Relaxed structures: R-3c TeO3(10-11) on C2/m HgCdO2(11-1)

4 cells of TeO3(10-11) on 4 of HgCdO2(11-1), with [10-1-2] along [1-3-2]; the film is strained by +4.0% and −0.7% in the plane and −2.4% along its normal. The learned potential PET-MAD placed the film on the substrate, for up to three pairs of terminations. DFT then relaxed up to 6 Å on each side of the interface, with the rest of the substrate held and the rest of the film rigid, and the same atoms of each slab alone.

The interface (32 Cd, 32 Hg, 172 O and 36 Te atoms), relaxed in r2SCAN+rVV10:
272
Lattice="6.5992 6.6349 0 -7.2888 6.6349 0 0 0 53.76" pbc="T T F"
O -5.101 5.25 6.847
O -1.629 5.25 6.847
O 1.843 5.25 6.847
O -1.974 11.884 6.847
Hg -5.25 7.175 7.219
Hg -1.778 7.175 7.219
Hg 1.694 7.175 7.219
Hg 5.166 7.175 7.219
Cd -3.352 3.952 7.345
Cd 0.12 3.952 7.345
Cd 3.592 3.952 7.345
Cd -0.224 10.587 7.345
O -1.594 2.471 7.653
O 1.878 2.471 7.653
O -1.939 9.106 7.653
O 1.533 9.106 7.653
O -3.344 4.143 9.619
O 0.128 4.143 9.619
O 3.6 4.143 9.619
O -0.217 10.778 9.619
Cd -1.611 2.713 10.014
Cd 1.861 2.713 10.014
Cd -1.955 9.348 10.014
Cd 1.517 9.348 10.014
Hg -3.518 6.043 10.089
Hg -0.046 6.043 10.089
Hg 3.426 6.043 10.089
Hg -0.391 12.678 10.089
O 0.124 1.307 10.556
O -3.693 7.942 10.556
O -0.221 7.942 10.556
O 3.251 7.942 10.556
O -1.609 3.066 12.29
O 1.863 3.066 12.29
O -1.954 9.7 12.29
O 1.518 9.7 12.29
Cd 0.129 1.651 12.854
Hg -5.252 4.968 12.854
Hg -1.78 4.968 12.854
Hg 1.692 4.968 12.854
Cd -3.688 8.286 12.854
Cd -0.216 8.286 12.854
Cd 3.256 8.286 12.854
Hg -2.124 11.603 12.854
O -5.422 6.871 13.417
O -1.95 6.871 13.417
O 1.522 6.871 13.417
O 4.994 6.871 13.417
O 0.136 2.072 15.123
O -3.681 8.707 15.123
O -0.209 8.707 15.123
O 3.263 8.707 15.123
Hg -3.507 3.974 15.686
Hg -0.035 3.974 15.686
Hg 3.437 3.974 15.686
Cd -5.415 7.292 15.686
Cd -1.943 7.292 15.686
Cd 1.529 7.292 15.686
Cd 5.001 7.292 15.686
Hg -0.38 10.609 15.686
O -3.677 5.877 16.25
O -0.205 5.877 16.25
O 3.267 5.877 16.25
O -0.55 12.512 16.25
O -5.408 7.713 17.955
O -1.936 7.713 17.955
O 1.536 7.713 17.955
O 5.008 7.713 17.955
Hg -1.762 2.981 18.519
Hg 1.71 2.981 18.519
Cd -3.671 6.298 18.519
Cd -0.198 6.298 18.519
Cd 3.273 6.298 18.519
Hg -2.107 9.616 18.519
Hg 1.365 9.616 18.519
Cd -0.543 12.933 18.519
O -1.933 4.883 19.082
O 1.539 4.883 19.082
O -2.277 11.518 19.082
O 1.194 11.518 19.082
O -7.136 6.72 20.788
O -3.664 6.72 20.788
O -0.192 6.72 20.788
O 3.28 6.72 20.788
Hg -0.017 1.987 21.351
Cd -5.398 5.305 21.351
Cd -1.926 5.305 21.351
Cd 1.546 5.305 21.351
Cd 5.018 5.305 21.351
Hg -3.834 8.622 21.351
Hg -0.362 8.622 21.351
Hg 3.11 8.622 21.351
O -3.66 3.89 21.915
O -0.188 3.89 21.915
O 3.284 3.89 21.915
O -0.533 10.525 21.915
O -5.484 5.676 23.643
O -1.959 5.677 23.604
O 5.085 5.689 23.641
O 1.594 5.757 23.599
Cd -0.163 4.301 24.089
Hg -5.535 7.601 24.116
Hg 4.846 7.607 24.115
Cd -3.761 4.279 24.157
Cd 3.346 4.373 24.162
Hg -2.139 7.529 24.222
Cd -0.544 10.798 24.212
Hg 1.375 7.589 24.311
O -2.011 2.895 24.515
O 1.711 2.906 24.526
O -2.326 9.401 24.831
O 1.152 9.437 24.975
O -0.071 4.738 26.263
O -0.126 1.762 26.405
O -3.712 4.624 26.375
O 3.278 4.669 26.48
O -0.695 11.077 26.524
Hg -0.75 13.079 26.619
Cd 1.458 3.208 26.747
Cd -1.874 3.253 26.729
Cd -2.362 9.802 27.036
Hg 0.076 6.479 27.203
Hg -3.33 6.293 27.335
Cd 1.15 10.079 27.296
Hg 3.644 6.108 27.837
O 2.841 8.912 28.043
O -2.78 8.025 28.262
O -0.106 8.18 28.382
O -5.581 6.518 28.453
O 2.539 3.425 28.744
O -1.291 3.056 28.819
O -1.234 5.81 29.108
O 0.278 10.667 29.307
O 4.273 7.136 29.445
Te 3.833 8.989 29.642
Te -1.457 7.532 29.665
Te 0.188 12.377 29.893
O 1.76 5.899 30.149
O -3.402 4.232 30.184
O -1.962 9.341 30.227
O 0.331 0.965 30.29
Te 2.065 4.077 30.341
O 2.161 8.526 30.678
O 0.363 3.575 30.801
O -3.016 6.944 30.768
O -1.529 11.926 30.831
O -0.258 7.46 31.242
O -1.846 2.314 31.425
O -5.332 5.786 31.427
O 3.421 4.146 31.554
Te -3.473 5.344 31.72
Te 1.553 7.133 31.764
Te -1.949 10.348 31.838
Te -0.047 1.961 31.857
O -1.637 5.037 32.212
O -5.373 8.502 32.204
O -0.124 10.034 32.225
O 3.401 6.692 32.254
O 0.987 5.509 32.702
O -4.101 3.849 32.803
O -2.619 8.822 32.788
O -0.471 0.441 32.872
O -3.73 6.445 33.342
O -0.115 3.105 33.412
O 1.359 8.111 33.39
O -2.25 11.394 33.422
Te -0.553 4.93 33.79
Te 4.537 6.568 33.815
Te -4.191 8.239 33.774
Te 0.96 9.931 33.812
O 2.643 3.436 34.19
O -0.988 6.753 34.177
O 4.115 8.404 34.188
O 0.475 11.739 34.184
O -2.146 4.388 34.781
O 2.976 6.047 34.781
O -5.79 7.706 34.781
O -0.669 9.365 34.781
O 0.565 4.847 35.369
O 5.686 6.505 35.369
O -3.08 8.164 35.369
O 2.042 9.823 35.369
Te -2.671 2.829 35.771
Te 2.451 4.487 35.771
Te -6.315 6.146 35.771
Te -1.193 7.805 35.771
O -0.788 2.469 36.177
O -4.433 5.787 36.177
O 0.689 7.445 36.177
O -2.955 10.763 36.177
O 1.926 2.929 36.764
O -1.719 6.246 36.764
O 3.403 7.905 36.764
O -0.241 11.222 36.764
O -2.832 3.867 37.354
O 2.289 5.525 37.354
O -6.477 7.184 37.354
O -1.355 8.843 37.354
Te 0.33 2.357 37.735
Te -3.315 5.674 37.735
Te 1.807 7.333 37.735
Te -1.837 10.651 37.735
O -0.157 4.163 38.113
O 4.965 5.822 38.113
O -3.801 7.48 38.113
O 1.32 9.139 38.113
O -1.266 1.783 38.705
O -4.91 5.1 38.705
O 0.212 6.759 38.705
O -3.433 10.076 38.705
O 1.445 2.241 39.294
O -2.199 5.559 39.294
O 2.922 7.217 39.294
O -0.722 10.535 39.294
Te -0.313 5.199 39.696
Te 4.809 6.858 39.696
Te -3.957 8.517 39.696
Te 1.165 10.175 39.696
O 1.569 4.84 40.102
O -2.075 8.157 40.102
O 3.047 9.816 40.102
O -0.598 13.133 40.102
O -0.838 3.641 40.689
O 4.283 5.299 40.689
O -4.483 6.958 40.689
O 0.639 8.617 40.689
O -0.474 6.235 41.334
O 4.61 7.901 41.327
O -4.118 9.552 41.334
O 0.966 11.218 41.327
Te -2.428 3.106 41.644
Te -6.073 6.423 41.644
Te 2.688 4.744 41.658
Te -0.956 8.062 41.658
O 0.754 1.616 42.091
O -2.89 4.933 42.091
O 2.217 6.58 42.083
O -1.428 9.898 42.083
O 2.599 9.241 42.693
O -1.046 12.558 42.693
O 1.134 4.22 42.767
O -2.51 7.538 42.767
O -1.349 3.015 43.294
O 3.806 4.647 43.283
O -4.994 6.333 43.294
O 0.161 7.965 43.283
Te 2.037 7.683 43.631
Te -1.608 11 43.631
Te 0.501 2.642 43.675
Te -3.143 5.959 43.675
O 3.899 7.274 44.072
O 0.255 10.592 44.072
O -1.251 5.662 44.173
O -4.895 8.979 44.173
O 1.514 6.148 44.741
O -2.131 9.465 44.741
O 0.022 1.123 44.776
O -3.623 4.44 44.776
O 0.37 3.714 45.342
O -3.274 7.032 45.342
O 1.962 8.681 45.308
O -1.682 11.998 45.308
Te -0.05 5.553 45.618
Te -3.694 8.871 45.618
Te 4.943 7.173 45.659
Te 1.299 10.491 45.659
O 3.151 4.91 46.478
O -0.493 8.227 46.478
O -1.673 1.844 46.896
O -5.317 5.162 46.896
O 3.558 6.075 46.87
O -0.086 9.393 46.87

The strained slab of R-3c TeO3(10-11) alone (108 O and 36 Te atoms), relaxed in r2SCAN+rVV10:
144
Lattice="6.5992 6.6349 0 -7.2888 6.6349 0 0 0 32" pbc="T T F"
O 3.939 8.278 6.719
O 0.292 11.59 6.722
O -1.463 4.076 7.207
O -5.11 7.392 7.204
Te 2.17 3.894 8.033
O -0.985 5.126 8.025
Te -1.475 7.217 8.036
O -4.629 8.443 8.025
Te -2.751 2.737 8.118
Te -6.394 6.055 8.117
O -0.02 1.058 8.543
O -3.663 4.376 8.543
O 1.884 5.859 8.459
O -1.76 9.178 8.459
O 2.23 8.541 8.933
O -1.415 11.859 8.934
O 0.657 3.561 9.134
O -2.987 6.879 9.136
O 3.441 3.983 9.427
O -0.204 7.3 9.429
O -1.78 2.503 9.734
O -5.424 5.82 9.734
Te 1.649 7.007 9.954
Te -1.997 10.326 9.954
Te 0.067 2.072 10.174
Te -3.578 5.39 10.175
O 3.477 6.685 10.493
O -0.169 10.002 10.493
O -1.722 5.059 10.558
O -5.366 8.377 10.559
O 0.973 5.521 11.044
O -2.671 8.839 11.043
O -0.488 0.519 11.105
O -4.132 3.836 11.104
O 1.358 8.084 11.562
O -2.287 11.401 11.563
O -0.116 3.142 11.726
O -3.76 6.46 11.727
Te -0.549 4.969 12.086
Te 4.555 6.561 12.076
Te -4.194 8.287 12.086
Te 0.911 9.878 12.076
O 2.628 3.465 12.46
O -1.016 6.783 12.46
O 4.107 8.396 12.472
O 0.463 11.713 12.472
O -2.154 4.392 13.064
O 2.968 6.05 13.064
O -5.799 7.709 13.064
O -0.677 9.368 13.064
O 0.556 4.85 13.652
O 5.678 6.508 13.652
O -3.088 8.167 13.652
O 2.034 9.826 13.652
Te -2.679 2.832 14.055
Te 2.443 4.491 14.055
Te -6.323 6.149 14.055
Te -1.201 7.808 14.055
O -0.797 2.472 14.461
O -4.441 5.79 14.461
O 0.681 7.448 14.461
O -2.964 10.766 14.461
O 1.917 2.932 15.048
O -1.727 6.249 15.048
O 3.395 7.908 15.048
O -0.25 11.226 15.048
O -2.841 3.87 15.637
O 2.281 5.528 15.637
O -6.485 7.187 15.637
O -1.363 8.846 15.637
Te 0.321 2.36 16.019
Te -3.323 5.678 16.019
Te 1.799 7.336 16.019
Te -1.846 10.654 16.019
O -0.165 4.166 16.397
O 4.957 5.825 16.397
O -3.81 7.484 16.397
O 1.312 9.142 16.397
O -1.274 1.786 16.989
O -4.918 5.103 16.989
O 0.203 6.762 16.989
O -3.441 10.08 16.989
O 1.437 2.244 17.577
O -2.208 5.562 17.577
O 2.914 7.22 17.577
O -0.73 10.538 17.577
Te -0.321 5.202 17.979
Te 4.801 6.861 17.979
Te -3.965 8.52 17.979
Te 1.156 10.179 17.979
O 1.561 4.843 18.385
O -2.083 8.16 18.385
O 3.038 9.819 18.385
O -0.606 13.136 18.385
O -0.847 3.644 18.973
O 4.275 5.302 18.973
O -4.491 6.961 18.973
O 0.631 8.62 18.973
O -0.482 6.238 19.617
O 4.602 7.904 19.611
O -4.127 9.555 19.617
O 0.958 11.221 19.611
Te -2.437 3.109 19.928
Te 2.68 4.747 19.942
Te -6.081 6.426 19.928
Te -0.965 8.065 19.942
O 0.746 1.619 20.374
O -2.899 4.936 20.374
O 2.208 6.583 20.366
O -1.436 9.901 20.366
O 1.126 4.223 21.05
O -2.518 7.541 21.05
O 2.59 9.244 20.976
O -1.054 12.561 20.976
O -1.357 3.019 21.577
O 3.798 4.65 21.567
O -5.002 6.336 21.577
O 0.153 7.968 21.567
Te 2.029 7.686 21.914
Te -1.616 11.003 21.914
Te 0.493 2.645 21.958
Te -3.151 5.962 21.958
O 3.891 7.277 22.355
O 0.246 10.595 22.355
O -1.259 5.665 22.456
O -4.903 8.982 22.456
O 1.505 6.151 23.025
O -2.139 9.468 23.025
O 0.013 1.126 23.06
O -3.631 4.443 23.06
O 0.362 3.717 23.625
O -3.282 7.035 23.625
O 1.954 8.684 23.592
O -1.691 12.001 23.592
Te -0.058 5.556 23.901
Te 4.935 7.176 23.942
Te -3.703 8.874 23.901
Te 1.29 10.494 23.942
O 3.143 4.913 24.761
O -0.501 8.231 24.761
O -1.681 1.847 25.179
O -5.325 5.165 25.179
O 3.55 6.078 25.154
O -0.094 9.396 25.154
